Relaxed structures from a DFT study of an adlayer of CHC on Ir(211)

They can include metastable forms and reference structures, such as a clean host or a free molecule. Learned potentials proposed many of the starting structures, and made any amorphous part.

A slab (C2HIr72), relaxed in rev-vdW-DF2 with the first 36 atoms held:
75
Lattice="10.5678 0 0 -2.1136 10.3543 0 0 0 27.5" pbc="T T F"
Ir 9.511 0.863 6
Ir 7.397 2.589 6
Ir 5.284 4.314 6
Ir 3.17 6.04 6
Ir 1.057 7.766 6
Ir -1.057 9.492 6
Ir 3.523 0 6.788
Ir 1.409 1.726 6.788
Ir -0.705 3.451 6.788
Ir 7.75 5.177 6.788
Ir 5.636 6.903 6.788
Ir 3.523 8.629 6.788
Ir 5.988 0.863 7.575
Ir 3.875 2.589 7.575
Ir 1.761 4.314 7.575
Ir -0.352 6.04 7.575
Ir 8.102 7.766 7.575
Ir 5.988 9.492 7.575
Ir 0 0 8.363
Ir 8.454 1.726 8.363
Ir 6.341 3.451 8.363
Ir 4.227 5.177 8.363
Ir 2.114 6.903 8.363
Ir 0 8.629 8.363
Ir 2.466 0.863 9.151
Ir 0.352 2.589 9.151
Ir 8.806 4.314 9.151
Ir 6.693 6.04 9.151
Ir 4.579 7.766 9.151
Ir 2.466 9.492 9.151
Ir 7.045 0 9.938
Ir 4.932 1.726 9.938
Ir 2.818 3.451 9.938
Ir 0.705 5.177 9.938
Ir -1.409 6.903 9.938
Ir 7.045 8.629 9.938
Ir 9.503 0.853 10.708
Ir 7.389 2.565 10.717
Ir 5.278 4.287 10.69
Ir 3.161 6.028 10.699
Ir 1.031 7.754 10.69
Ir -1.079 9.478 10.717
Ir 1.391 1.704 11.46
Ir 9.845 3.429 11.46
Ir 7.733 5.149 11.455
Ir 5.612 6.879 11.473
Ir 3.504 8.6 11.473
Ir 1.385 10.333 11.455
Ir 1.758 4.31 12.236
Ir 5.999 0.864 12.259
Ir 3.875 2.604 12.261
Ir -0.337 6.044 12.261
Ir 8.101 7.776 12.259
Ir 5.991 9.495 12.254
Ir 6.34 3.448 13.122
Ir 4.268 5.146 13.131
Ir 2.075 6.937 13.13
Ir -0.003 8.627 13.122
Ir 0 0.001 13.153
Ir 8.455 1.726 13.153
Ir 2.453 0.837 13.78
Ir 0.34 2.573 13.781
Ir 8.784 4.296 13.78
Ir 6.738 6.02 13.792
Ir 2.437 9.531 13.792
Ir 4.547 7.726 13.947
Ir 4.866 1.673 14.503
Ir 9.12 6.828 14.503
Ir 6.985 8.543 14.5
Ir 4.86 10.278 14.5
Ir 2.772 3.422 14.551
Ir 0.685 5.126 14.551
C 3.325 6.229 14.6
C 2.593 5.333 15.467
H 2.661 5.415 16.561

A slab (C2HIr72), relaxed in rev-vdW-DF2 with the first 36 atoms held:
75
Lattice="10.5678 0 0 -2.1136 10.3543 0 0 0 27.5" pbc="T T F"
Ir 9.511 0.863 6
Ir 7.397 2.589 6
Ir 5.284 4.314 6
Ir 3.17 6.04 6
Ir 1.057 7.766 6
Ir -1.057 9.492 6
Ir 3.523 0 6.788
Ir 1.409 1.726 6.788
Ir -0.705 3.451 6.788
Ir 7.75 5.177 6.788
Ir 5.636 6.903 6.788
Ir 3.523 8.629 6.788
Ir 5.988 0.863 7.575
Ir 3.875 2.589 7.575
Ir 1.761 4.314 7.575
Ir -0.352 6.04 7.575
Ir 8.102 7.766 7.575
Ir 5.988 9.492 7.575
Ir 0 0 8.363
Ir 8.454 1.726 8.363
Ir 6.341 3.451 8.363
Ir 4.227 5.177 8.363
Ir 2.114 6.903 8.363
Ir 0 8.629 8.363
Ir 2.466 0.863 9.151
Ir 0.352 2.589 9.151
Ir 8.806 4.314 9.151
Ir 6.693 6.04 9.151
Ir 4.579 7.766 9.151
Ir 2.466 9.492 9.151
Ir 7.045 0 9.938
Ir 4.932 1.726 9.938
Ir 2.818 3.451 9.938
Ir 0.705 5.177 9.938
Ir -1.409 6.903 9.938
Ir 7.045 8.629 9.938
Ir 9.499 0.836 10.719
Ir 7.382 2.574 10.711
Ir 5.266 4.302 10.7
Ir 3.153 6.022 10.715
Ir 1.056 7.76 10.7
Ir -1.061 9.469 10.71
Ir 1.392 1.699 11.452
Ir 9.834 3.428 11.471
Ir 7.731 5.149 11.465
Ir 5.614 6.883 11.457
Ir 3.502 8.602 11.461
Ir 1.391 10.331 11.457
Ir -0.338 6.049 12.244
Ir 5.976 0.861 12.251
Ir 3.896 2.598 12.255
Ir 1.762 4.322 12.254
Ir 8.116 7.769 12.251
Ir 5.981 9.492 12.257
Ir 4.235 5.163 13.124
Ir 2.12 6.895 13.141
Ir 0.002 8.613 13.135
Ir -2.083 10.341 13.139
Ir 8.531 1.677 13.169
Ir 6.3 3.465 13.209
Ir 2.458 0.841 13.776
Ir 0.402 2.575 13.788
Ir 6.658 6.08 13.79
Ir 4.571 7.745 13.785
Ir 2.449 9.457 13.789
Ir 8.801 4.325 13.907
Ir 4.812 1.623 14.523
Ir 2.777 3.384 14.501
Ir 0.657 5.104 14.499
Ir 9.092 6.844 14.496
Ir 7.004 8.564 14.5
Ir 4.851 10.301 14.525
C 7.591 2.899 14.638
C 7.766 1.661 15.298
H 8.434 1.595 16.169

A slab (C6H3Ir72), relaxed in rev-vdW-DF2 with the first 36 atoms held:
81
Lattice="10.5678 0 0 -2.1136 10.3543 0 0 0 27.5" pbc="T T F"
Ir 9.511 0.863 6
Ir 7.397 2.589 6
Ir 5.284 4.314 6
Ir 3.17 6.04 6
Ir 1.057 7.766 6
Ir -1.057 9.492 6
Ir 3.523 0 6.788
Ir 1.409 1.726 6.788
Ir -0.705 3.451 6.788
Ir 7.75 5.177 6.788
Ir 5.636 6.903 6.788
Ir 3.523 8.629 6.788
Ir 5.988 0.863 7.575
Ir 3.875 2.589 7.575
Ir 1.761 4.314 7.575
Ir -0.352 6.04 7.575
Ir 8.102 7.766 7.575
Ir 5.988 9.492 7.575
Ir 0 0 8.363
Ir 8.454 1.726 8.363
Ir 6.341 3.451 8.363
Ir 4.227 5.177 8.363
Ir 2.114 6.903 8.363
Ir 0 8.629 8.363
Ir 2.466 0.863 9.151
Ir 0.352 2.589 9.151
Ir 8.806 4.314 9.151
Ir 6.693 6.04 9.151
Ir 4.579 7.766 9.151
Ir 2.466 9.492 9.151
Ir 7.045 0 9.938
Ir 4.932 1.726 9.938
Ir 2.818 3.451 9.938
Ir 0.705 5.177 9.938
Ir -1.409 6.903 9.938
Ir 7.045 8.629 9.938
Ir 9.5 0.849 10.665
Ir 7.387 2.576 10.697
Ir 5.273 4.301 10.665
Ir 3.16 6.027 10.697
Ir 1.046 7.752 10.665
Ir -1.067 9.479 10.697
Ir 1.397 1.702 11.479
Ir 9.843 3.435 11.479
Ir 7.738 5.154 11.479
Ir 5.615 6.886 11.479
Ir 3.511 8.605 11.479
Ir 1.389 10.338 11.479
Ir 5.982 0.855 12.239
Ir 1.755 4.306 12.239
Ir 8.096 7.758 12.239
Ir 3.881 2.595 12.271
Ir -0.347 6.047 12.271
Ir 5.994 9.498 12.271
Ir 10.542 0.021 13.109
Ir 8.48 1.705 13.109
Ir 6.315 3.473 13.109
Ir 4.253 5.156 13.11
Ir 2.087 6.924 13.11
Ir 0.026 8.607 13.109
Ir 0.366 2.606 13.812
Ir 6.707 6.057 13.812
Ir 2.48 9.509 13.812
Ir 4.537 7.714 13.948
Ir 2.423 0.811 13.952
Ir 8.764 4.262 13.952
Ir 4.908 1.669 14.556
C 7.549 2.774 14.618
Ir 2.767 3.416 14.556
Ir 0.68 5.12 14.556
C 3.321 6.225 14.618
Ir 9.107 6.868 14.556
Ir 7.021 8.572 14.556
C -0.905 9.677 14.618
Ir 4.881 10.32 14.556
C 6.818 1.879 15.476
C 2.591 5.33 15.477
C -1.636 8.782 15.476
H 6.882 1.96 16.572
H 2.656 5.411 16.572
H -1.57 8.862 16.572

A slab (C6H3Ir72), relaxed in rev-vdW-DF2 with the first 36 atoms held:
81
Lattice="10.5678 0 0 -2.1136 10.3543 0 0 0 27.5" pbc="T T F"
Ir 9.511 0.863 6
Ir 7.397 2.589 6
Ir 5.284 4.314 6
Ir 3.17 6.04 6
Ir 1.057 7.766 6
Ir -1.057 9.492 6
Ir 3.523 0 6.788
Ir 1.409 1.726 6.788
Ir -0.705 3.451 6.788
Ir 7.75 5.177 6.788
Ir 5.636 6.903 6.788
Ir 3.523 8.629 6.788
Ir 5.988 0.863 7.575
Ir 3.875 2.589 7.575
Ir 1.761 4.314 7.575
Ir -0.352 6.04 7.575
Ir 8.102 7.766 7.575
Ir 5.988 9.492 7.575
Ir 0 0 8.363
Ir 8.454 1.726 8.363
Ir 6.341 3.451 8.363
Ir 4.227 5.177 8.363
Ir 2.114 6.903 8.363
Ir 0 8.629 8.363
Ir 2.466 0.863 9.151
Ir 0.352 2.589 9.151
Ir 8.806 4.314 9.151
Ir 6.693 6.04 9.151
Ir 4.579 7.766 9.151
Ir 2.466 9.492 9.151
Ir 7.045 0 9.938
Ir 4.932 1.726 9.938
Ir 2.818 3.451 9.938
Ir 0.705 5.177 9.938
Ir -1.409 6.903 9.938
Ir 7.045 8.629 9.938
Ir 9.496 0.856 10.679
Ir 7.383 2.572 10.711
Ir 5.282 4.299 10.673
Ir 3.162 6.023 10.697
Ir 1.052 7.756 10.659
Ir -1.063 9.48 10.691
Ir 1.399 1.703 11.477
Ir 9.838 3.433 11.478
Ir 7.738 5.155 11.47
Ir 5.619 6.888 11.481
Ir 3.509 8.6 11.482
Ir 1.386 10.337 11.478
Ir 1.758 4.303 12.237
Ir 8.102 7.76 12.233
Ir 5.976 0.856 12.255
Ir 3.896 2.605 12.257
Ir -0.336 6.052 12.267
Ir 5.991 9.486 12.268
Ir 10.561 0.011 13.112
Ir 8.517 1.686 13.143
Ir 4.26 5.149 13.111
Ir 2.096 6.915 13.104
Ir 0.026 8.598 13.098
Ir 6.311 3.461 13.175
Ir 0.374 2.612 13.808
Ir 6.708 6.062 13.809
Ir 2.475 9.497 13.821
Ir 8.79 4.319 13.906
Ir 2.448 0.795 13.958
Ir 4.54 7.718 13.957
Ir 4.818 1.639 14.526
Ir 4.863 10.29 14.525
C 7.575 2.899 14.647
Ir 2.774 3.418 14.555
Ir 0.692 5.125 14.553
C 3.334 6.221 14.615
Ir 9.118 6.881 14.553
Ir 7.037 8.557 14.552
C -0.901 9.683 14.612
C 7.757 1.659 15.293
C 2.597 5.332 15.476
C -1.625 8.792 15.48
H 8.426 1.595 16.165
H 2.669 5.41 16.571
H -1.549 8.873 16.574

A slab (C6H3Ir72), relaxed in rev-vdW-DF2 with the first 36 atoms held:
81
Lattice="10.5678 0 0 -2.1136 10.3543 0 0 0 27.5" pbc="T T F"
Ir 9.511 0.863 6
Ir 7.397 2.589 6
Ir 5.284 4.314 6
Ir 3.17 6.04 6
Ir 1.057 7.766 6
Ir -1.057 9.492 6
Ir 3.523 0 6.788
Ir 1.409 1.726 6.788
Ir -0.705 3.451 6.788
Ir 7.75 5.177 6.788
Ir 5.636 6.903 6.788
Ir 3.523 8.629 6.788
Ir 5.988 0.863 7.575
Ir 3.875 2.589 7.575
Ir 1.761 4.314 7.575
Ir -0.352 6.04 7.575
Ir 8.102 7.766 7.575
Ir 5.988 9.492 7.575
Ir 0 0 8.363
Ir 8.454 1.726 8.363
Ir 6.341 3.451 8.363
Ir 4.227 5.177 8.363
Ir 2.114 6.903 8.363
Ir 0 8.629 8.363
Ir 2.466 0.863 9.151
Ir 0.352 2.589 9.151
Ir 8.806 4.314 9.151
Ir 6.693 6.04 9.151
Ir 4.579 7.766 9.151
Ir 2.466 9.492 9.151
Ir 7.045 0 9.938
Ir 4.932 1.726 9.938
Ir 2.818 3.451 9.938
Ir 0.705 5.177 9.938
Ir -1.409 6.903 9.938
Ir 7.045 8.629 9.938
Ir 9.488 0.841 10.666
Ir 7.392 2.592 10.687
Ir 5.271 4.31 10.68
Ir 3.166 6.011 10.686
Ir 1.061 7.756 10.673
Ir -1.071 9.479 10.679
Ir 1.391 1.7 11.477
Ir 9.841 3.433 11.481
Ir 7.739 5.165 11.48
Ir 5.62 6.883 11.466
Ir 3.509 8.606 11.475
Ir 1.393 10.337 11.493
Ir 5.973 0.854 12.235
Ir -0.364 6.036 12.247
Ir 8.112 7.755 12.25
Ir 3.887 2.587 12.26
Ir 1.767 4.327 12.268
Ir 5.99 9.51 12.278
Ir 10.538 0.014 13.083
Ir 8.48 1.707 13.12
Ir 6.305 3.478 13.129
Ir 4.236 5.171 13.108
Ir 2.135 6.867 13.092
Ir 0.005 8.639 13.143
Ir 0.372 2.619 13.817
Ir 6.658 6.063 13.8
Ir 4.614 7.74 13.808
Ir 8.763 4.265 13.93
Ir 2.389 0.879 13.977
Ir 2.49 9.42 13.953
Ir 4.893 1.64 14.545
Ir 2.776 3.403 14.506
Ir 0.631 5.148 14.539
Ir 7.038 8.578 14.547
C 7.54 2.78 14.61
C 1.307 7.918 14.621
C -0.956 9.767 14.634
Ir 4.884 10.323 14.564
Ir -1.387 6.929 14.666
C 6.806 1.885 15.469
C 0.596 7.013 15.5
C -1.696 8.884 15.509
H 6.859 1.974 16.565
H 0.716 7.081 16.591
H -1.65 9.01 16.601

A slab (C8H4Ir72), relaxed in rev-vdW-DF2 with the first 36 atoms held:
84
Lattice="10.5678 0 0 -2.1136 10.3543 0 0 0 27.5" pbc="T T F"
Ir 9.511 0.863 6
Ir 7.397 2.589 6
Ir 5.284 4.314 6
Ir 3.17 6.04 6
Ir 1.057 7.766 6
Ir -1.057 9.492 6
Ir 3.523 0 6.788
Ir 1.409 1.726 6.788
Ir -0.705 3.451 6.788
Ir 7.75 5.177 6.788
Ir 5.636 6.903 6.788
Ir 3.523 8.629 6.788
Ir 5.988 0.863 7.575
Ir 3.875 2.589 7.575
Ir 1.761 4.314 7.575
Ir -0.352 6.04 7.575
Ir 8.102 7.766 7.575
Ir 5.988 9.492 7.575
Ir 0 0 8.363
Ir 8.454 1.726 8.363
Ir 6.341 3.451 8.363
Ir 4.227 5.177 8.363
Ir 2.114 6.903 8.363
Ir 0 8.629 8.363
Ir 2.466 0.863 9.151
Ir 0.352 2.589 9.151
Ir 8.806 4.314 9.151
Ir 6.693 6.04 9.151
Ir 4.579 7.766 9.151
Ir 2.466 9.492 9.151
Ir 7.045 0 9.938
Ir 4.932 1.726 9.938
Ir 2.818 3.451 9.938
Ir 0.705 5.177 9.938
Ir -1.409 6.903 9.938
Ir 7.045 8.629 9.938
Ir 9.501 0.851 10.67
Ir 7.386 2.578 10.698
Ir 5.273 4.302 10.662
Ir 3.161 6.029 10.694
Ir 1.047 7.753 10.662
Ir -1.065 9.478 10.698
Ir 1.397 1.702 11.478
Ir 9.842 3.436 11.477
Ir 7.737 5.166 11.47
Ir 5.614 6.893 11.499
Ir 3.517 8.605 11.499
Ir 1.4 10.34 11.47
Ir 1.752 4.303 12.236
Ir 5.999 0.851 12.269
Ir 3.888 2.591 12.268
Ir -0.353 6.053 12.268
Ir 8.088 7.774 12.268
Ir 6.004 9.511 12.262
Ir 10.544 0.021 13.121
Ir 8.48 1.707 13.121
Ir 6.316 3.483 13.092
Ir 4.252 5.147 13.107
Ir 2.078 6.922 13.107
Ir 0.036 8.611 13.092
Ir 0.366 2.606 13.808
Ir 6.721 6.041 13.808
Ir 2.46 9.52 13.808
Ir 2.442 0.821 13.933
Ir 8.77 4.283 13.934
Ir 4.471 7.633 14.098
Ir 4.907 1.69 14.555
C 7.554 2.833 14.611
Ir 2.765 3.395 14.555
Ir 0.66 5.114 14.555
C 3.249 6.137 14.611
Ir 9.128 6.873 14.555
C -0.849 9.694 14.611
Ir 7.034 0.056 14.68
Ir 7.101 8.63 14.681
C 6.787 1.995 15.493
C 2.545 5.275 15.506
C -1.518 8.776 15.493
C 5.197 8.525 15.633
C 5.942 9.432 16.307
H 6.832 2.141 16.581
H 2.627 5.376 16.597
H -1.383 8.848 16.581
H 6.172 9.716 17.33

A slab (C8H4Ir72), relaxed in rev-vdW-DF2 with the first 36 atoms held:
84
Lattice="10.5678 0 0 -2.1136 10.3543 0 0 0 27.5" pbc="T T F"
Ir 9.511 0.863 6
Ir 7.397 2.589 6
Ir 5.284 4.314 6
Ir 3.17 6.04 6
Ir 1.057 7.766 6
Ir -1.057 9.492 6
Ir 3.523 0 6.788
Ir 1.409 1.726 6.788
Ir -0.705 3.451 6.788
Ir 7.75 5.177 6.788
Ir 5.636 6.903 6.788
Ir 3.523 8.629 6.788
Ir 5.988 0.863 7.575
Ir 3.875 2.589 7.575
Ir 1.761 4.314 7.575
Ir -0.352 6.04 7.575
Ir 8.102 7.766 7.575
Ir 5.988 9.492 7.575
Ir 0 0 8.363
Ir 8.454 1.726 8.363
Ir 6.341 3.451 8.363
Ir 4.227 5.177 8.363
Ir 2.114 6.903 8.363
Ir 0 8.629 8.363
Ir 2.466 0.863 9.151
Ir 0.352 2.589 9.151
Ir 8.806 4.314 9.151
Ir 6.693 6.04 9.151
Ir 4.579 7.766 9.151
Ir 2.466 9.492 9.151
Ir 7.045 0 9.938
Ir 4.932 1.726 9.938
Ir 2.818 3.451 9.938
Ir 0.705 5.177 9.938
Ir -1.409 6.903 9.938
Ir 7.045 8.629 9.938
Ir 9.49 0.837 10.662
Ir 7.399 2.584 10.672
Ir 5.279 4.315 10.672
Ir 3.149 6.014 10.662
Ir 1.058 7.761 10.672
Ir -1.061 9.492 10.672
Ir 1.392 1.705 11.479
Ir 9.846 3.431 11.479
Ir 7.741 5.165 11.496
Ir 5.62 6.882 11.479
Ir 3.506 8.608 11.48
Ir 1.4 10.343 11.496
Ir 5.97 0.86 12.248
Ir 3.876 2.57 12.248
Ir -0.371 6.037 12.248
Ir 8.103 7.747 12.248
Ir 1.772 4.327 12.276
Ir 5.999 9.504 12.276
Ir 10.542 0.014 13.084
Ir 8.473 1.702 13.084
Ir 6.342 3.453 13.14
Ir 4.201 5.191 13.084
Ir 2.132 6.88 13.084
Ir 0.001 8.632 13.14
Ir 0.373 2.614 13.825
Ir 4.601 7.791 13.825
Ir 2.397 0.859 13.947
Ir 8.817 4.246 13.947
Ir 6.624 6.037 13.947
Ir 2.476 9.423 13.947
C 7.644 2.743 14.63
Ir 2.807 3.391 14.55
C 5.387 4.587 14.63
Ir 0.647 5.154 14.55
C 1.304 7.921 14.631
Ir 7.034 8.568 14.55
C -0.954 9.764 14.63
Ir 4.874 10.331 14.55
Ir 4.944 1.74 14.665
Ir -1.397 6.918 14.665
C 6.929 1.84 15.504
C 4.644 3.706 15.503
C 0.588 7.017 15.503
C -1.697 8.882 15.503
H 7.039 1.91 16.596
H 4.69 3.829 16.596
H 0.699 7.088 16.596
H -1.65 9.005 16.596

A slab (C8H4Ir72), relaxed in rev-vdW-DF2 with the first 36 atoms held:
84
Lattice="10.5678 0 0 -2.1136 10.3543 0 0 0 27.5" pbc="T T F"
Ir 9.511 0.863 6
Ir 7.397 2.589 6
Ir 5.284 4.314 6
Ir 3.17 6.04 6
Ir 1.057 7.766 6
Ir -1.057 9.492 6
Ir 3.523 0 6.788
Ir 1.409 1.726 6.788
Ir -0.705 3.451 6.788
Ir 7.75 5.177 6.788
Ir 5.636 6.903 6.788
Ir 3.523 8.629 6.788
Ir 5.988 0.863 7.575
Ir 3.875 2.589 7.575
Ir 1.761 4.314 7.575
Ir -0.352 6.04 7.575
Ir 8.102 7.766 7.575
Ir 5.988 9.492 7.575
Ir 0 0 8.363
Ir 8.454 1.726 8.363
Ir 6.341 3.451 8.363
Ir 4.227 5.177 8.363
Ir 2.114 6.903 8.363
Ir 0 8.629 8.363
Ir 2.466 0.863 9.151
Ir 0.352 2.589 9.151
Ir 8.806 4.314 9.151
Ir 6.693 6.04 9.151
Ir 4.579 7.766 9.151
Ir 2.466 9.492 9.151
Ir 7.045 0 9.938
Ir 4.932 1.726 9.938
Ir 2.818 3.451 9.938
Ir 0.705 5.177 9.938
Ir -1.409 6.903 9.938
Ir 7.045 8.629 9.938
Ir 9.501 0.85 10.661
Ir 7.39 2.581 10.697
Ir 5.278 4.301 10.664
Ir 3.163 6.027 10.701
Ir 1.044 7.749 10.672
Ir -1.068 9.475 10.697
Ir 1.402 1.711 11.466
Ir 9.845 3.438 11.486
Ir 7.747 5.149 11.502
Ir 5.628 6.89 11.473
Ir 3.515 8.609 11.473
Ir 1.393 10.336 11.476
Ir 5.984 0.853 12.236
Ir 3.892 2.6 12.266
Ir 1.752 4.316 12.256
Ir -0.342 6.057 12.277
Ir 8.107 7.74 12.273
Ir 5.998 9.503 12.264
Ir 10.544 0.024 13.088
Ir 8.484 1.703 13.113
Ir 6.332 3.48 13.121
Ir 4.263 5.157 13.1
Ir 2.086 6.912 13.122
Ir 0.029 8.61 13.118
Ir 0.398 2.56 13.785
Ir 6.682 6.07 13.818
Ir 2.485 9.502 13.807
Ir 2.44 0.818 13.932
Ir 4.537 7.71 13.944
Ir 8.753 4.197 14.11
Ir 2.804 3.401 14.549
Ir 4.896 1.662 14.554
C 7.487 2.703 14.619
Ir 0.728 5.083 14.627
C 3.34 6.224 14.621
Ir 6.992 8.609 14.55
C -0.898 9.732 14.61
Ir 4.88 10.301 14.557
Ir 9.091 6.993 14.67
C 6.785 1.827 15.507
C 2.68 5.292 15.495
C -1.699 8.925 15.488
C -0.983 5.64 15.883
C -0.784 4.297 15.965
H 6.854 1.918 16.6
H 2.799 5.353 16.586
H -1.666 9.056 16.578
H 9.831 3.566 16.769

A slab (C8H4Ir72), relaxed in rev-vdW-DF2 with the first 36 atoms held:
84
Lattice="10.5678 0 0 -2.1136 10.3543 0 0 0 27.5" pbc="T T F"
Ir 9.511 0.863 6
Ir 7.397 2.589 6
Ir 5.284 4.314 6
Ir 3.17 6.04 6
Ir 1.057 7.766 6
Ir -1.057 9.492 6
Ir 3.523 0 6.788
Ir 1.409 1.726 6.788
Ir -0.705 3.451 6.788
Ir 7.75 5.177 6.788
Ir 5.636 6.903 6.788
Ir 3.523 8.629 6.788
Ir 5.988 0.863 7.575
Ir 3.875 2.589 7.575
Ir 1.761 4.314 7.575
Ir -0.352 6.04 7.575
Ir 8.102 7.766 7.575
Ir 5.988 9.492 7.575
Ir 0 0 8.363
Ir 8.454 1.726 8.363
Ir 6.341 3.451 8.363
Ir 4.227 5.177 8.363
Ir 2.114 6.903 8.363
Ir 0 8.629 8.363
Ir 2.466 0.863 9.151
Ir 0.352 2.589 9.151
Ir 8.806 4.314 9.151
Ir 6.693 6.04 9.151
Ir 4.579 7.766 9.151
Ir 2.466 9.492 9.151
Ir 7.045 0 9.938
Ir 4.932 1.726 9.938
Ir 2.818 3.451 9.938
Ir 0.705 5.177 9.938
Ir -1.409 6.903 9.938
Ir 7.045 8.629 9.938
Ir 9.506 0.848 10.662
Ir 7.392 2.57 10.678
Ir 5.28 4.31 10.665
Ir 3.153 6.031 10.678
Ir 1.044 7.758 10.662
Ir -1.055 9.493 10.685
Ir 1.401 1.713 11.482
Ir 9.848 3.433 11.482
Ir 7.739 5.157 11.492
Ir 5.618 6.889 11.492
Ir 3.508 8.61 11.482
Ir 1.398 10.344 11.482
Ir 5.984 0.865 12.25
Ir 1.764 4.31 12.25
Ir 8.091 7.752 12.234
Ir 3.861 2.572 12.269
Ir -0.36 6.056 12.27
Ir 6.006 9.488 12.27
Ir 10.547 0.026 13.118
Ir 8.482 1.694 13.081
Ir 6.342 3.441 13.117
Ir 4.216 5.176 13.117
Ir 2.077 6.924 13.081
Ir 0.03 8.614 13.118
Ir 0.383 2.601 13.81
Ir 2.472 9.524 13.81
Ir 2.421 0.808 13.921
Ir 8.816 4.247 13.961
Ir 6.676 6.019 13.968
Ir 4.511 7.762 13.961
Ir 0.68 5.121 14.544
Ir 4.882 10.319 14.544
C 7.658 2.732 14.629
C 5.471 4.544 14.627
C 3.259 6.324 14.629
Ir 9.097 6.857 14.556
Ir 7.013 8.559 14.556
C -0.906 9.676 14.621
Ir 4.96 1.748 14.672
Ir 2.835 3.484 14.672
C 6.946 1.824 15.5
C 4.748 3.658 15.531
C 2.512 5.444 15.5
C -1.641 8.776 15.47
H 7.066 1.892 16.592
H 4.851 3.785 16.62
H 2.554 5.576 16.591
H -1.58 8.851 16.566

A slab (C12H6Ir72), relaxed in rev-vdW-DF2 with the first 36 atoms held:
90
Lattice="10.5678 0 0 -2.1136 10.3543 0 0 0 27.5" pbc="T T F"
Ir 9.511 0.863 6
Ir 7.397 2.589 6
Ir 5.284 4.314 6
Ir 3.17 6.04 6
Ir 1.057 7.766 6
Ir -1.057 9.492 6
Ir 3.523 0 6.788
Ir 1.409 1.726 6.788
Ir -0.705 3.451 6.788
Ir 7.75 5.177 6.788
Ir 5.636 6.903 6.788
Ir 3.523 8.629 6.788
Ir 5.988 0.863 7.575
Ir 3.875 2.589 7.575
Ir 1.761 4.314 7.575
Ir -0.352 6.04 7.575
Ir 8.102 7.766 7.575
Ir 5.988 9.492 7.575
Ir 0 0 8.363
Ir 8.454 1.726 8.363
Ir 6.341 3.451 8.363
Ir 4.227 5.177 8.363
Ir 2.114 6.903 8.363
Ir 0 8.629 8.363
Ir 2.466 0.863 9.151
Ir 0.352 2.589 9.151
Ir 8.806 4.314 9.151
Ir 6.693 6.04 9.151
Ir 4.579 7.766 9.151
Ir 2.466 9.492 9.151
Ir 7.045 0 9.938
Ir 4.932 1.726 9.938
Ir 2.818 3.451 9.938
Ir 0.705 5.177 9.938
Ir -1.409 6.903 9.938
Ir 7.045 8.629 9.938
Ir 9.497 0.846 10.668
Ir 7.397 2.584 10.67
Ir 5.28 4.313 10.67
Ir 3.157 6.023 10.668
Ir 1.057 7.762 10.67
Ir -1.061 9.491 10.67
Ir 1.389 1.716 11.5
Ir 9.857 3.43 11.5
Ir 7.746 5.173 11.487
Ir 5.616 6.893 11.5
Ir 3.517 8.607 11.5
Ir 1.406 10.351 11.487
Ir 1.774 4.33 12.25
Ir 6.001 9.507 12.249
Ir 5.976 0.86 12.282
Ir 3.875 2.576 12.282
Ir -0.365 6.037 12.282
Ir 8.102 7.753 12.282
Ir 10.538 -0.001 13.09
Ir 8.46 1.696 13.09
Ir 6.348 3.461 13.116
Ir 4.197 5.176 13.09
Ir 2.119 6.874 13.09
Ir 0.007 8.638 13.116
Ir 2.44 0.839 13.911
Ir 0.316 2.544 13.875
Ir 8.787 4.284 13.911
Ir 6.667 6.016 13.911
Ir 4.543 7.721 13.875
Ir 2.447 9.461 13.911
C 7.646 2.783 14.62
C 5.425 4.597 14.62
C 1.305 7.96 14.62
C -0.916 9.774 14.62
Ir 7.023 0.017 14.668
Ir 4.966 1.769 14.671
Ir 2.839 3.434 14.669
Ir 0.682 5.194 14.668
Ir -1.374 6.946 14.671
Ir 7.066 8.611 14.669
C 6.923 1.913 15.521
C 4.717 3.715 15.522
C 0.582 7.09 15.521
C -1.623 8.892 15.522
C 0.855 3.206 15.588
C 5.083 8.383 15.588
C 1.596 4.111 16.28
C 5.823 9.288 16.28
H 7.023 2.046 16.609
H 4.829 3.839 16.609
H 0.682 7.223 16.609
H -1.512 9.016 16.609
H 1.802 4.366 17.317
H 6.029 9.543 17.317
